Relaxed structures from a DFT study of the 90° Shockley partial in SiC (F-43m)

They can include metastable forms and reference structures, such as a clean host or a free molecule. Learned potentials proposed many of the starting structures, and made any amorphous part.

A clean dipole's atoms and cell (144 C and 144 Si atoms), relaxed in r2SCAN:
288
Lattice="15.0888 -15.1411 0.0158 16.9147 15.1411 -0.0209 0 0 6.1609" pbc="T T T"
Si 17.458 -12.286 0.011
C 12.055 -10.414 0.01
Si 13.837 -9.778 0.009
C 8.444 -7.881 0.017
Si 15.609 -7.255 0.006
C 15.646 -5.364 0.005
C 20.928 -5.382 0.006
Si 22.701 -4.787 0.022
Si 6.601 -4.694 0.011
Si 17.434 -4.735 0.003
C 22.754 -2.901 0.024
C 27.846 -2.917 0.007
C 6.525 -2.804 0.006
C 17.54 -2.845 0.001
Si 2.874 -2.196 0.011
Si 14.035 -2.197 0.003
C 2.615 -0.309 0.032
C 14.295 -0.314 0.004
Si 0.81 0.321 0.004
Si 6.051 0.361 0.017
C 16.279 2.211 -0.002
C 27.268 2.158 0.005
Si 18.08 2.842 -0.006
Si 29.044 2.83 -0.006
Si 12.825 2.898 0
C 18.154 4.733 0.001
C 23.55 4.683 0.029
C 12.868 4.764 0.005
Si 25.352 5.332 0.005
Si 14.63 5.377 0.003
Si 19.951 5.355 0.005
C 9.341 7.241 -0.003
C 14.637 7.255 0.006
C 19.967 7.253 0.002
Si 11.105 7.851 0.019
Si 16.401 7.887 0
Si 21.756 7.888 0.007
C 11.082 9.714 0.047
C 16.364 9.774 -0.004
C 21.731 9.79 -0.004
Si 12.828 10.354 0.006
Si 18.128 10.409 -0.007
C 18.031 12.298 -0.015
Si 14.471 12.907 -0.018
Si 10.915 0.5 0.138
Si 23.545 2.756 0.065
Si 24.524 -2.324 0.17
C 25.057 -0.5 0.606
Si 8.814 0.504 1.166
C 26.591 -0.494 1.316
C 9.411 -2.732 1.449
C 13.053 -12.935 1.546
C 14.739 -10.406 1.549
C 20.031 -10.368 1.53
Si 16.507 -9.772 1.547
C 11.131 -7.886 1.547
C 16.492 -7.885 1.545
C 21.777 -7.883 1.538
Si 12.931 -7.254 1.548
Si 18.263 -7.251 1.544
C 12.968 -5.352 1.547
C 18.293 -5.37 1.544
C 7.551 -5.297 1.547
Si 20.068 -4.754 1.546
Si 9.368 -4.66 1.508
Si 14.773 -4.73 1.546
C 20.151 -2.87 1.54
C 14.88 -2.837 1.548
Si 11.339 -2.151 1.527
Si 16.698 -2.204 1.54
C 22.173 -0.382 1.489
C 16.937 -0.318 1.527
Si 18.762 0.311 1.499
Si 30.174 0.311 1.511
C 3.261 2.228 1.533
C 13.648 2.219 1.541
C 18.961 2.199 1.528
C 8.449 2.318 1.466
Si 15.426 2.85 1.541
Si 20.796 2.805 1.534
Si 4.983 2.903 1.516
Si 10.2 2.946 1.525
C 15.496 4.736 1.542
C 20.847 4.71 1.543
C 26.245 4.667 1.539
C 10.22 4.794 1.538
Si 6.697 5.401 1.508
Si 11.99 5.38 1.545
Si 17.275 5.368 1.541
C 17.291 7.259 1.541
C 22.668 7.253 1.549
Si 13.748 7.872 1.547
Si 19.072 7.891 1.54
C 13.714 9.749 1.549
C 19.041 9.787 1.536
Si 15.463 10.395 1.537
Si 20.821 10.431 1.535
C 15.371 12.28 1.524
Si 17.109 12.93 1.524
C 16.887 14.821 1.519
Si 14.815 -12.296 1.55
Si 11.132 -9.803 1.552
Si 23.547 -7.295 1.55
Si 7.546 -7.23 1.559
C 23.543 -5.446 1.559
Si 25.292 -4.839 1.625
C 3.825 -2.813 1.555
Si 21.925 -2.273 1.554
Si 26.966 -2.33 1.555
Si 5.61 -2.144 1.568
C 5.336 -0.257 1.613
C 11.757 -0.299 1.589
Si 3.481 0.343 1.564
Si 13.501 0.328 1.559
Si 26.27 2.728 1.552
Si 22.655 5.329 1.567
C 11.989 7.243 1.557
C 25.264 -2.996 1.715
C 24.385 2.108 1.657
Si 23.921 0.232 1.869
C 9.092 -0.277 2.893
Si 8.602 -2.104 3.021
C 29.278 -0.336 3.011
Si 21.342 0.268 3.019
Si 27.402 0.264 2.964
Si 7.579 2.947 3.015
C 7.58 4.801 3.042
C 15.715 -12.927 3.089
Si 17.465 -12.287 3.092
C 12.051 -10.422 3.089
C 17.396 -10.403 3.087
Si 13.835 -9.782 3.087
Si 19.15 -9.761 3.081
C 8.443 -7.883 3.096
C 13.824 -7.887 3.086
C 19.133 -7.889 3.083
Si 15.609 -7.257 3.085
Si 20.896 -7.275 3.08
Si 10.238 -7.23 3.084
C 15.647 -5.366 3.084
C 20.905 -5.417 3.085
C 10.258 -5.302 3.071
Si 22.67 -4.847 3.092
Si 12.082 -4.704 3.087
Si 17.433 -4.736 3.083
Si 6.653 -4.637 3.094
C 22.677 -3.02 3.09
C 27.849 -2.904 3.102
C 12.166 -2.805 3.096
C 17.536 -2.848 3.08
C 6.646 -2.669 3.092
Si 2.867 -2.198 3.089
Si 14.025 -2.191 3.091
Si 19.327 -2.224 3.077
C 2.623 -0.307 3.087
C 14.297 -0.308 3.112
C 19.548 -0.335 3.056
Si 0.823 0.322 3.071
Si 10.865 0.346 3.091
Si 16.105 0.323 3.086
C 11.015 2.237 3.06
C 16.286 2.211 3.078
C 21.659 2.157 3.096
C 27.244 2.163 3.065
C 5.823 2.351 3.068
Si 18.087 2.841 3.073
Si 29.033 2.819 3.061
Si 12.79 2.854 3.076
C 12.847 4.735 3.084
C 18.16 4.735 3.078
C 23.547 4.682 3.129
Si 25.353 5.329 3.087
Si 9.343 5.398 3.074
Si 14.619 5.362 3.082
Si 19.957 5.358 3.082
C 14.629 7.244 3.085
C 9.339 7.252 3.083
C 19.978 7.264 3.08
Si 11.108 7.846 3.102
Si 16.397 7.882 3.081
Si 21.772 7.905 3.085
C 11.091 9.699 3.13
C 16.36 9.77 3.077
C 21.763 9.829 3.076
Si 12.827 10.358 3.095
Si 18.124 10.406 3.074
C 18.026 12.295 3.065
Si 14.465 12.916 3.056
Si 6.014 0.5 3.215
Si 23.534 2.757 3.186
Si 24.358 -2.349 3.267
C 23.845 -0.514 3.732
Si 8.107 0.51 4.251
C 22.306 -0.503 4.405
C 26.734 -0.381 4.548
C 8.438 2.32 4.55
C 13.039 -12.939 4.622
Si 14.809 -12.301 4.628
C 14.735 -10.41 4.629
C 20.03 -10.364 4.63
Si 11.15 -9.781 4.629
Si 16.505 -9.775 4.627
C 11.141 -7.873 4.623
C 16.489 -7.888 4.626
C 21.779 -7.881 4.621
Si 18.26 -7.256 4.623
Si 23.548 -7.285 4.638
Si 7.544 -7.232 4.637
Si 12.936 -7.248 4.625
C 12.973 -5.352 4.622
C 18.288 -5.376 4.624
C 23.545 -5.43 4.645
C 7.55 -5.301 4.633
Si 20.062 -4.768 4.623
Si 9.365 -4.663 4.623
Si 14.777 -4.73 4.624
C 20.137 -2.894 4.621
C 3.807 -2.832 4.623
C 14.887 -2.841 4.624
C 9.403 -2.735 4.619
Si 21.908 -2.329 4.612
Si 26.96 -2.273 4.632
Si 16.7 -2.205 4.621
Si 5.575 -2.145 4.628
C 16.94 -0.319 4.621
Si 3.418 0.334 4.646
Si 13.437 0.339 4.648
Si 18.743 0.314 4.603
Si 30.153 0.309 4.57
C 3.254 2.228 4.622
C 13.637 2.221 4.621
C 18.949 2.204 4.617
Si 15.423 2.846 4.617
Si 20.776 2.819 4.621
Si 26.34 2.807 4.637
Si 4.979 2.909 4.62
Si 10.194 2.901 4.598
C 15.494 4.734 4.621
C 20.84 4.72 4.627
C 26.28 4.712 4.622
C 10.216 4.766 4.609
Si 22.648 5.341 4.649
Si 6.699 5.399 4.594
Si 11.984 5.369 4.626
Si 17.275 5.365 4.619
C 11.987 7.235 4.638
C 17.29 7.255 4.62
C 22.665 7.259 4.63
Si 13.748 7.866 4.627
Si 19.07 7.886 4.62
C 13.717 9.741 4.628
C 19.037 9.78 4.614
Si 15.463 10.396 4.616
Si 20.815 10.422 4.614
C 15.37 12.286 4.602
Si 17.11 12.931 4.602
C 16.889 14.824 4.584
Si 25.302 -4.827 4.684
C 25.279 -2.975 4.74
Si 11.296 -2.154 4.651
C 5.163 -0.283 4.682
C 11.576 -0.269 4.695
C 24.558 2.142 4.741
Si 24.989 0.258 4.954
C 7.826 -0.284 5.961
Si 21.514 0.259 6.049
Si 8.32 -2.138 6.093
C 19.635 -0.338 6.103
C 29.361 -0.34 6.126
Si 27.568 0.263 6.082
C 21.691 2.158 6.138
C 5.874 2.256 6.145
Si 7.588 2.933 6.102
C 7.579 4.789 6.128
Si 9.345 5.386 6.148
C 15.709 -12.927 6.17
C 17.395 -10.398 6.168
Si 19.148 -9.744 6.163
C 13.824 -7.883 6.167
C 19.138 -7.87 6.164
Si 20.907 -7.256 6.162
Si 10.242 -7.24 6.164
C 10.273 -5.328 6.151
Si 12.091 -4.715 6.162
C 12.196 -2.824 6.161
Si 19.338 -2.221 6.153
Si 16.094 0.323 6.152
C 11.072 2.345 6.154

A clean dipole's atoms and cell (144 C and 144 Si atoms), relaxed in r2SCAN:
288
Lattice="15.0776 -15.1439 0.0175 16.8789 15.1439 0.0735 0 0 6.1609" pbc="T T T"
C 14.927 -7.883 0.031
Si 11.36 -7.24 0.032
C 16.796 -12.922 0.112
Si 13.237 -12.299 0.109
C 13.164 -10.406 0.071
C 18.475 -10.395 0.066
Si 14.939 -9.774 0.062
Si 20.219 -9.74 0.05
C 9.557 -7.865 0.05
C 5.972 -5.297 0.052
Si 7.774 -4.614 0.055
C 7.775 -2.646 0.076
Si 3.991 -2.178 0.098
Si 1.908 0.331 0.134
C 6.909 2.353 0.095
Si 24.656 2.741 0.14
Si 3.46 2.866 0.093
C 24.641 4.678 0.126
Si 26.436 5.352 0.139
C 21.062 7.272 0.079
Si 17.474 7.897 0.063
Si 22.856 7.918 0.111
C 12.152 9.728 0.065
C 17.435 9.788 0.101
Si 13.885 10.397 0.095
Si 19.206 10.422 0.117
Si 25.409 -2.356 0.172
C 3.709 -0.294 0.176
C 30.359 -0.313 0.228
C 28.342 2.205 0.199
C 13.789 12.286 0.154
C 19.105 12.312 0.153
Si 15.516 12.939 0.161
Si 28.531 0.311 0.27
Si 7.112 0.511 0.344
C 24.988 -0.525 0.53
C 23.402 -0.532 1.173
Si 9.326 0.498 1.268
C 12.736 -0.304 1.432
Si 19.87 0.317 1.423
C 22.849 -7.883 1.54
C 24.612 -5.465 1.541
C 14.085 -5.358 1.535
C 19.366 -5.372 1.527
Si 21.133 -4.775 1.516
Si 10.509 -4.687 1.539
Si 15.879 -4.727 1.527
C 21.203 -2.897 1.481
C 10.592 -2.792 1.49
C 15.994 -2.837 1.498
Si 22.971 -2.365 1.46
Si 12.458 -2.184 1.487
Si 17.797 -2.197 1.489
C 18.042 -0.31 1.461
Si 14.539 0.328 1.466
C 14.708 2.215 1.5
C 20.054 2.206 1.499
C 9.497 2.341 1.5
Si 21.894 2.8 1.515
Si 11.257 2.891 1.497
Si 16.497 2.853 1.509
C 16.569 4.743 1.544
C 11.298 4.757 1.518
Si 7.778 5.411 1.528
Si 13.058 5.371 1.536
Si 9.546 7.835 1.527
Si 15.905 -12.292 1.646
C 10.469 -10.42 1.614
C 15.832 -10.404 1.609
Si 12.259 -9.779 1.605
Si 17.591 -9.767 1.6
C 12.252 -7.879 1.577
C 17.577 -7.883 1.567
Si 14.043 -7.251 1.566
Si 8.662 -7.212 1.589
Si 19.339 -7.249 1.555
C 8.68 -5.274 1.587
Si 26.348 -4.816 1.625
Si 5.034 -4.688 1.595
C 4.955 -2.795 1.624
C 4.339 2.242 1.642
Si 6.047 2.941 1.629
C 21.936 4.711 1.58
C 6.02 4.8 1.577
Si 18.355 5.376 1.56
C 13.063 7.245 1.565
C 18.371 7.27 1.599
Si 14.818 7.889 1.588
Si 20.156 7.902 1.621
C 14.777 9.775 1.629
Si 16.531 10.415 1.647
C 14.146 -12.925 1.655
C 26.289 -2.95 1.696
Si 27.969 -2.232 1.726
Si 6.743 -2.089 1.655
C 1.065 -0.309 1.671
Si 4.535 0.355 1.729
C 25.618 2.135 1.728
Si 27.409 2.817 1.727
Si 23.742 5.336 1.65
C 23.753 7.267 1.654
C 20.128 9.801 1.653
C 16.427 12.304 1.691
Si 18.175 12.945 1.701
C 27.676 -0.343 1.838
Si 31.211 0.326 1.762
C 6.327 -0.236 1.851
Si 25.806 0.237 1.963
Si 22.596 0.234 2.815
C 10.113 -0.262 2.855
C 20.72 -0.337 2.936
C 23.741 -3.046 3.03
C 13.318 -2.831 3.034
C 18.628 -2.839 3.033
Si 15.145 -2.198 3.034
Si 20.416 -2.221 3.012
Si 9.724 -2.116 3.026
C 15.382 -0.312 3.009
Si 11.909 0.339 2.958
Si 17.193 0.329 3.009
C 22.799 2.134 3.045
C 12.08 2.224 3.03
C 17.364 2.219 3.044
Si 13.855 2.85 3.043
Si 19.174 2.847 3.047
C 18.475 -10.395 3.146
Si 14.939 -9.774 3.143
Si 20.219 -9.74 3.131
C 9.557 -7.865 3.131
C 14.927 -7.883 3.111
C 20.206 -7.876 3.099
Si 16.703 -7.25 3.102
Si 21.969 -7.276 3.08
Si 11.36 -7.24 3.113
C 16.742 -5.362 3.072
C 21.974 -5.423 3.062
C 5.972 -5.297 3.132
C 11.396 -5.337 3.083
Si 23.741 -4.871 3.068
Si 13.209 -4.722 3.07
Si 18.519 -4.728 3.063
Si 7.774 -4.614 3.135
Si 8.648 2.969 3.059
C 13.922 4.735 3.073
C 19.241 4.743 3.096
C 8.658 4.813 3.06
Si 10.43 5.381 3.06
Si 15.692 5.373 3.089
Si 21.043 5.361 3.123
C 10.428 7.234 3.071
C 15.704 7.262 3.124
Si 12.183 7.86 3.108
Si 17.474 7.897 3.143
C 12.152 9.728 3.145
C 16.796 -12.922 3.193
Si 13.237 -12.299 3.189
C 13.164 -10.406 3.152
C 7.775 -2.646 3.156
Si 3.991 -2.178 3.178
Si 1.908 0.331 3.214
C 6.909 2.353 3.175
Si 24.656 2.741 3.221
Si 3.46 2.866 3.173
C 24.641 4.678 3.207
Si 26.436 5.352 3.22
C 21.062 7.272 3.159
Si 22.856 7.918 3.191
C 17.435 9.788 3.181
Si 13.885 10.397 3.176
Si 19.206 10.422 3.197
C 13.789 12.286 3.235
C 19.105 12.312 3.233
Si 15.516 12.939 3.241
Si 25.409 -2.356 3.252
C 3.709 -0.294 3.257
C 30.359 -0.313 3.309
C 28.342 2.205 3.28
Si 28.531 0.311 3.35
Si 7.112 0.511 3.424
C 24.988 -0.525 3.61
C 23.402 -0.532 4.254
Si 9.326 0.498 4.349
Si 22.971 -2.365 4.54
C 12.736 -0.304 4.512
C 18.042 -0.31 4.542
Si 14.539 0.328 4.547
Si 19.87 0.317 4.503
C 17.577 -7.883 4.647
C 22.849 -7.883 4.62
Si 14.043 -7.251 4.647
Si 19.339 -7.249 4.635
C 24.612 -5.465 4.621
C 14.085 -5.358 4.615
C 19.366 -5.372 4.607
Si 21.133 -4.775 4.596
Si 10.509 -4.687 4.619
Si 15.879 -4.727 4.607
C 21.203 -2.897 4.562
C 10.592 -2.792 4.571
C 15.994 -2.837 4.578
Si 12.458 -2.184 4.568
Si 17.797 -2.197 4.57
C 14.708 2.215 4.58
C 20.054 2.206 4.579
C 9.497 2.341 4.58
Si 21.894 2.8 4.595
Si 11.257 2.891 4.577
Si 16.497 2.853 4.589
C 16.569 4.743 4.625
C 11.298 4.757 4.598
Si 7.778 5.411 4.609
Si 13.058 5.371 4.616
Si 18.355 5.376 4.641
C 13.063 7.245 4.646
Si 9.546 7.835 4.608
C 14.146 -12.925 4.735
Si 15.905 -12.292 4.727
C 10.469 -10.42 4.694
C 15.832 -10.404 4.689
Si 12.259 -9.779 4.686
Si 17.591 -9.767 4.681
C 12.252 -7.879 4.658
Si 8.662 -7.212 4.669
C 8.68 -5.274 4.668
Si 26.348 -4.816 4.706
Si 5.034 -4.689 4.675
C 4.955 -2.795 4.705
Si 6.743 -2.089 4.735
C 4.339 2.242 4.722
Si 6.047 2.941 4.71
C 21.936 4.711 4.66
C 6.02 4.8 4.657
Si 23.742 5.336 4.731
C 18.371 7.27 4.679
C 23.753 7.267 4.735
Si 14.818 7.889 4.669
Si 20.156 7.902 4.702
C 14.777 9.775 4.71
C 20.128 9.801 4.733
Si 16.531 10.415 4.727
C 26.289 -2.95 4.777
Si 27.969 -2.232 4.806
C 1.065 -0.309 4.752
Si 31.211 0.326 4.842
Si 4.535 0.355 4.81
C 25.618 2.135 4.808
Si 27.409 2.817 4.807
C 16.427 12.304 4.772
Si 18.175 12.945 4.782
C 27.676 -0.343 4.918
C 6.327 -0.236 4.931
Si 25.806 0.237 5.043
C 10.113 -0.262 5.935
Si 22.596 0.234 5.895
C 20.72 -0.337 6.017
Si 11.909 0.339 6.039
C 21.974 -5.423 6.142
Si 23.741 -4.87 6.149
Si 18.519 -4.728 6.143
C 23.741 -3.046 6.11
C 13.318 -2.831 6.114
C 18.628 -2.839 6.113
Si 15.145 -2.198 6.115
Si 20.416 -2.221 6.092
Si 9.724 -2.116 6.107
C 15.382 -0.312 6.09
Si 17.193 0.329 6.089
C 22.799 2.134 6.126
C 12.08 2.224 6.11
C 17.364 2.219 6.124
Si 13.855 2.85 6.124
Si 19.174 2.847 6.128
Si 8.648 2.969 6.14
C 8.658 4.813 6.14
Si 10.43 5.381 6.141
C 20.206 -7.876 6.18
Si 16.703 -7.25 6.182
Si 21.969 -7.276 6.16
C 16.742 -5.362 6.152
C 11.396 -5.337 6.163
Si 13.209 -4.722 6.15
C 13.922 4.735 6.153
C 19.241 4.743 6.176
Si 15.692 5.373 6.169
Si 21.043 5.361 6.203
C 10.428 7.234 6.151
C 15.704 7.262 6.205
Si 12.183 7.86 6.188

A clean dipole's atoms and cell (144 C and 144 Si atoms), relaxed in r2SCAN:
288
Lattice="15.0772 -15.1439 0.0177 16.8791 15.1439 0.0733 0 0 6.1609" pbc="T T T"
C 15.365 -7.887 0.034
Si 11.798 -7.245 0.036
C 17.234 -12.927 0.115
Si 13.675 -12.303 0.112
C 13.602 -10.41 0.074
C 18.912 -10.399 0.069
Si 9.994 -9.796 0.069
Si 15.377 -9.778 0.065
Si 20.657 -9.744 0.053
C 9.995 -7.869 0.053
C 6.41 -5.302 0.055
Si 8.212 -4.618 0.058
C 8.212 -2.651 0.079
Si 4.429 -2.182 0.101
Si 2.346 0.327 0.137
C 7.347 2.349 0.098
Si 25.094 2.737 0.143
Si 3.898 2.862 0.096
C 25.079 4.674 0.129
C 21.5 7.267 0.082
Si 17.912 7.893 0.066
Si 23.294 7.914 0.114
C 12.59 9.724 0.068
C 17.874 9.784 0.104
Si 14.323 10.393 0.098
Si 19.645 10.418 0.12
Si 25.847 -2.36 0.175
C 4.147 -0.298 0.179
C 30.797 -0.317 0.231
C 28.78 2.201 0.202
C 14.227 12.282 0.157
C 19.543 12.308 0.156
Si 15.954 12.935 0.163
Si 28.969 0.307 0.273
Si 7.55 0.507 0.347
C 25.426 -0.529 0.532
C 23.839 -0.536 1.176
Si 9.764 0.494 1.271
C 13.174 -0.309 1.435
Si 20.307 0.313 1.426
C 25.05 -5.468 1.544
C 14.523 -5.362 1.538
C 19.803 -5.376 1.53
Si 21.571 -4.78 1.519
Si 10.947 -4.691 1.542
Si 16.317 -4.731 1.53
C 21.641 -2.901 1.484
C 11.029 -2.797 1.493
C 16.432 -2.841 1.501
Si 23.408 -2.369 1.463
Si 12.896 -2.188 1.49
Si 18.235 -2.201 1.492
C 18.48 -0.315 1.465
Si 14.977 0.323 1.469
C 15.146 2.211 1.503
C 20.492 2.202 1.502
C 9.935 2.336 1.503
Si 16.935 2.849 1.512
Si 22.332 2.796 1.518
Si 11.695 2.887 1.5
C 17.007 4.739 1.547
C 11.736 4.753 1.521
Si 8.216 5.407 1.531
Si 13.496 5.367 1.539
C 8.21 7.257 1.525
Si 9.984 7.831 1.53
Si 16.342 -12.296 1.649
C 10.907 -10.425 1.617
C 16.269 -10.408 1.612
Si 12.697 -9.783 1.608
Si 18.029 -9.771 1.603
C 12.69 -7.883 1.58
C 18.015 -7.887 1.57
Si 14.481 -7.255 1.569
Si 19.776 -7.253 1.558
Si 9.099 -7.216 1.592
C 9.117 -5.278 1.59
Si 5.472 -4.693 1.598
C 5.393 -2.799 1.627
C 4.777 2.238 1.645
Si 6.485 2.937 1.632
C 22.374 4.707 1.583
C 6.458 4.796 1.58
Si 18.792 5.372 1.563
C 13.501 7.241 1.569
C 18.809 7.266 1.602
Si 15.256 7.885 1.591
Si 20.594 7.898 1.625
C 15.215 9.771 1.632
Si 11.709 10.324 1.611
Si 16.969 10.411 1.65
Si 14.77 -14.822 1.691
C 14.584 -12.93 1.658
C 26.727 -2.954 1.699
Si 28.407 -2.237 1.729
Si 7.18 -2.093 1.658
C 1.503 -0.313 1.674
Si 4.973 0.35 1.732
C 26.056 2.131 1.731
Si 27.847 2.812 1.73
Si 24.18 5.332 1.653
C 24.191 7.263 1.657
C 20.566 9.797 1.656
C 16.865 12.3 1.694
Si 18.614 12.941 1.704
C 28.114 -0.347 1.84
C 6.765 -0.24 1.854
Si 26.244 0.233 1.966
Si 23.033 0.229 2.818
C 10.551 -0.267 2.858
C 21.158 -0.341 2.94
C 24.179 -3.05 3.033
C 13.756 -2.835 3.037
C 19.065 -2.844 3.036
Si 15.583 -2.202 3.037
Si 20.854 -2.225 3.015
Si 10.162 -2.12 3.029
C 15.819 -0.316 3.012
Si 12.347 0.335 2.961
Si 17.63 0.325 3.012
C 23.237 2.129 3.048
C 12.518 2.22 3.033
C 17.802 2.215 3.047
Si 14.293 2.846 3.047
C 18.912 -10.399 3.149
Si 9.994 -9.796 3.15
Si 15.377 -9.778 3.146
Si 20.657 -9.744 3.134
C 9.995 -7.869 3.134
C 15.365 -7.887 3.114
C 20.643 -7.88 3.102
Si 17.141 -7.255 3.105
Si 22.407 -7.28 3.083
Si 11.798 -7.245 3.116
C 17.18 -5.366 3.075
C 22.412 -5.427 3.065
C 6.41 -5.302 3.135
C 11.834 -5.342 3.086
Si 24.178 -4.875 3.072
Si 13.647 -4.726 3.073
Si 18.957 -4.732 3.066
Si 8.212 -4.618 3.138
Si 19.612 2.843 3.051
Si 9.086 2.965 3.062
C 14.36 4.731 3.076
C 19.679 4.739 3.099
C 9.096 4.809 3.063
Si 10.868 5.377 3.063
Si 16.13 5.369 3.092
Si 21.481 5.356 3.126
C 10.866 7.23 3.074
C 16.142 7.258 3.127
Si 12.621 7.856 3.111
Si 17.912 7.893 3.147
C 12.59 9.724 3.148
C 17.234 -12.927 3.196
Si 13.675 -12.303 3.192
C 13.602 -10.41 3.155
C 8.213 -2.651 3.159
Si 4.429 -2.182 3.182
Si 2.346 0.327 3.217
C 7.347 2.349 3.179
Si 25.094 2.737 3.224
Si 3.898 2.862 3.176
C 25.079 4.674 3.21
C 21.5 7.267 3.162
Si 23.294 7.914 3.194
C 17.874 9.784 3.184
Si 14.323 10.393 3.179
Si 19.645 10.418 3.2
C 14.227 12.282 3.238
C 19.543 12.308 3.236
Si 15.954 12.935 3.244
Si 25.847 -2.36 3.255
C 4.147 -0.298 3.26
C 30.797 -0.317 3.312
C 28.78 2.201 3.283
Si 28.969 0.307 3.353
Si 7.55 0.507 3.427
C 25.426 -0.529 3.613
C 23.84 -0.536 4.257
Si 9.764 0.494 4.352
Si 23.408 -2.369 4.543
C 13.174 -0.309 4.515
C 18.48 -0.315 4.545
Si 14.977 0.323 4.55
Si 20.307 0.313 4.507
Si 14.481 -7.255 4.65
Si 19.776 -7.253 4.639
C 25.05 -5.468 4.624
C 14.523 -5.362 4.618
C 19.803 -5.376 4.611
Si 21.571 -4.78 4.6
Si 10.947 -4.691 4.622
Si 16.317 -4.731 4.611
C 21.64 -2.901 4.565
C 11.029 -2.797 4.574
C 16.432 -2.841 4.581
Si 12.896 -2.188 4.571
Si 18.235 -2.201 4.573
C 15.146 2.211 4.583
C 20.492 2.202 4.582
C 9.935 2.336 4.583
Si 16.935 2.849 4.592
Si 22.332 2.796 4.598
Si 11.695 2.887 4.581
C 17.007 4.739 4.628
C 11.736 4.753 4.601
Si 8.216 5.407 4.612
Si 13.496 5.367 4.619
Si 18.792 5.372 4.644
C 13.501 7.241 4.649
C 8.21 7.257 4.606
Si 9.984 7.831 4.611
C 14.584 -12.93 4.738
Si 16.342 -12.296 4.73
C 10.907 -10.425 4.697
C 16.269 -10.408 4.692
Si 12.697 -9.783 4.689
Si 18.029 -9.771 4.684
C 12.69 -7.883 4.661
C 18.015 -7.887 4.65
Si 9.099 -7.216 4.672
C 9.117 -5.278 4.671
Si 5.472 -4.693 4.678
C 5.393 -2.799 4.708
Si 7.181 -2.093 4.738
C 4.777 2.238 4.725
Si 6.485 2.937 4.713
C 22.374 4.707 4.664
C 6.458 4.796 4.66
Si 24.18 5.332 4.734
C 18.809 7.266 4.682
C 24.191 7.263 4.738
Si 15.256 7.885 4.672
Si 20.594 7.898 4.705
C 15.215 9.771 4.713
C 20.566 9.797 4.736
Si 11.709 10.324 4.691
Si 16.969 10.411 4.73
Si 14.77 -14.822 4.772
C 26.727 -2.954 4.78
Si 28.407 -2.237 4.81
C 1.503 -0.313 4.755
Si 4.973 0.351 4.813
C 26.056 2.131 4.811
Si 27.847 2.812 4.81
C 16.865 12.3 4.775
Si 18.614 12.941 4.784
C 28.114 -0.347 4.921
C 6.765 -0.24 4.934
Si 26.244 0.233 5.046
C 10.551 -0.266 5.938
Si 23.033 0.229 5.899
C 21.158 -0.341 6.02
Si 12.347 0.335 6.042
C 22.412 -5.427 6.146
Si 18.957 -4.732 6.146
C 24.179 -3.05 6.113
C 13.756 -2.835 6.117
C 19.065 -2.844 6.116
Si 15.583 -2.202 6.118
Si 20.854 -2.225 6.096
Si 10.162 -2.12 6.11
C 15.819 -0.316 6.093
Si 17.63 0.325 6.093
C 23.237 2.129 6.129
C 12.518 2.22 6.113
C 17.802 2.215 6.127
Si 14.293 2.846 6.127
Si 19.612 2.843 6.131
Si 9.086 2.965 6.143
C 9.096 4.809 6.144
Si 10.868 5.377 6.144
C 20.643 -7.88 6.183
Si 17.141 -7.255 6.186
Si 22.407 -7.28 6.163
C 17.18 -5.366 6.155
C 11.834 -5.342 6.167
Si 24.178 -4.875 6.152
Si 13.647 -4.726 6.153
C 14.36 4.731 6.156
C 19.679 4.739 6.179
Si 16.13 5.369 6.172
Si 21.481 5.356 6.207
C 10.866 7.23 6.154
C 16.142 7.258 6.208
Si 12.621 7.856 6.191

The stacking fault alone (6 C and 6 Si atoms), relaxed in r2SCAN:
12
Lattice="2.6678 0 1.5402 1.7785 15.1071 0 0 0 3.0805" pbc="T T T"
Si 1.778 5.351 1.54
C 1.778 7.239 1.54
Si 3.557 7.866 1.54
C 3.557 9.755 1.54
Si 1.778 12.901 1.54
C 1.778 14.794 1.54
Si 0.889 0.317 3.08
C 0.889 2.21 3.08
Si 2.668 2.836 3.08
C 2.668 4.724 3.08
Si 2.668 10.381 3.08
C 2.668 12.269 3.08
